Relaxed point defects in Ga2TeSe (R3m)

Each is one defect in a periodic cell, named by the atoms that it adds and removes. Nearby atoms may have rearranged, and its site needn't be the most stable one. Unless it was free, the lattice is the bulk crystal's, which may come from another functional.

One interstitial Ga atom (Ga25Se12Te12, charge -2, atomic moments summing to 0.6 μB), loosely relaxed in r2SCAN+rVV10:
49
Lattice="-7.8436 2.2643 -8.2446 -1.9609 -7.9249 -8.2446 -9.8045 1.1321 8.2446" pbc="T T T"
Ga -9.85 -5.66 -16.373
Ga -9.786 -5.641 -13.927
Te -11.73 -4.45 -12.634
Te -7.837 -4.57 -12.54
Se -5.97 -3.37 -9.265
Se -3.954 -6.856 -9.221
Se -13.751 -3.409 -9.164
Se -9.787 -3.299 -9.164
Se -8.036 0.051 -9.246
Ga -7.83 -4.613 -8.158
Ga -3.991 -4.496 -8.196
Ga -15.796 -4.48 -8.114
Ga -11.703 -4.501 -8.133
Ga -13.775 -1.149 -8.079
Ga -9.896 -1.066 -8.08
Ga -6.12 -1.148 -8.116
Ga -3.971 -4.455 -5.789
Ga -11.759 -4.56 -5.716
Ga -15.72 -4.513 -5.702
Ga -7.826 -4.518 -5.723
Ga -9.844 -1.11 -5.653
Ga -6.032 -1.1 -5.682
Ga -13.762 -1.139 -5.644
Te -1.911 -3.34 -4.607
Te -3.893 -0.051 -4.606
Te -13.727 -3.431 -4.388
Te -9.804 -3.41 -4.393
Te -5.898 -3.363 -4.368
Te -7.736 -6.721 -4.276
Te -15.718 -0.023 -4.332
Te -11.806 0.008 -4.309
Te -7.927 0.042 -4.301
Se -9.299 1.378 -1.161
Se -9.866 -5.74 -1.055
Se -11.774 -2.586 -1.146
Se -7.901 -2.363 -0.96
Se -4.015 -2.261 -0.929
Se -5.801 1.126 -0.93
Se -14.048 1.235 -0.923
Ga -11.599 0.067 -0.771
Ga -9.857 -3.527 0.078
Ga -3.95 0.037 0.141
Ga -8.479 -0.368 0.411
Ga -13.304 -0.526 1.317
Ga -10.724 -0.515 1.672
Ga -9.756 -3.492 2.508
Ga -7.673 0.044 2.638
Ga -3.878 0.016 2.579
Te -9.864 1.072 3.726

Te in place of one Ga atom (Ga23Se12Te13, charge -2, atomic moments summing to 0.6 μB), relaxed in r2SCAN+rVV10:
48
Lattice="-7.8436 2.2643 -8.2446 -1.9609 -7.9249 -8.2446 -9.8045 1.1321 8.2446" pbc="T T T"
Ga -9.769 -5.723 -13.558
Te -11.844 -4.516 -12.572
Te -7.76 -4.465 -12.455
Se -4.29 -6.632 -9.644
Se -7.923 -0.318 -9.537
Se -9.838 -3.452 -9.236
Se -13.634 -3.419 -9.191
Se -5.885 -3.379 -9.221
Ga -3.972 -4.689 -8.294
Ga -11.757 -4.574 -8.151
Ga -7.838 -4.515 -8.18
Ga -15.875 -4.435 -8.23
Ga -13.696 -1.125 -8.222
Ga -9.779 -1.148 -8.237
Ga -6.032 -1.105 -8.228
Te -19.1 -4.603 -7.769
Ga -3.936 -4.633 -5.863
Ga -15.759 -4.458 -5.793
Ga -7.859 -4.527 -5.753
Ga -13.72 -1.12 -5.811
Ga -9.778 -1.109 -5.795
Ga -5.985 -1.114 -5.806
Ga -11.767 -4.582 -5.74
Te -1.986 -3.442 -4.57
Te -7.824 -6.821 -4.485
Te -13.723 -3.377 -4.494
Te -9.83 -3.374 -4.464
Te -5.85 -3.412 -4.508
Te -15.701 -0.015 -4.505
Te -11.763 0.024 -4.508
Te -3.988 0.011 -4.544
Te -7.877 -0.148 -4.23
Se -9.151 -5.257 -1.567
Se -11.783 -2.294 -0.998
Se -3.913 -2.253 -1.043
Se -7.796 -2.137 -0.966
Se -9.863 1.115 -1.03
Se -13.806 1.154 -0.971
Se -5.98 1.154 -0.976
Ga -9.73 -3.482 -0.055
Ga -11.825 -0.015 0.049
Ga -3.868 0.087 -0.049
Ga -7.899 0.066 0.112
Ga -9.805 -3.503 2.409
Ga -3.879 0.018 2.392
Ga -11.771 0.015 2.47
Ga -7.908 0.032 2.523
Te -9.854 1.126 3.907
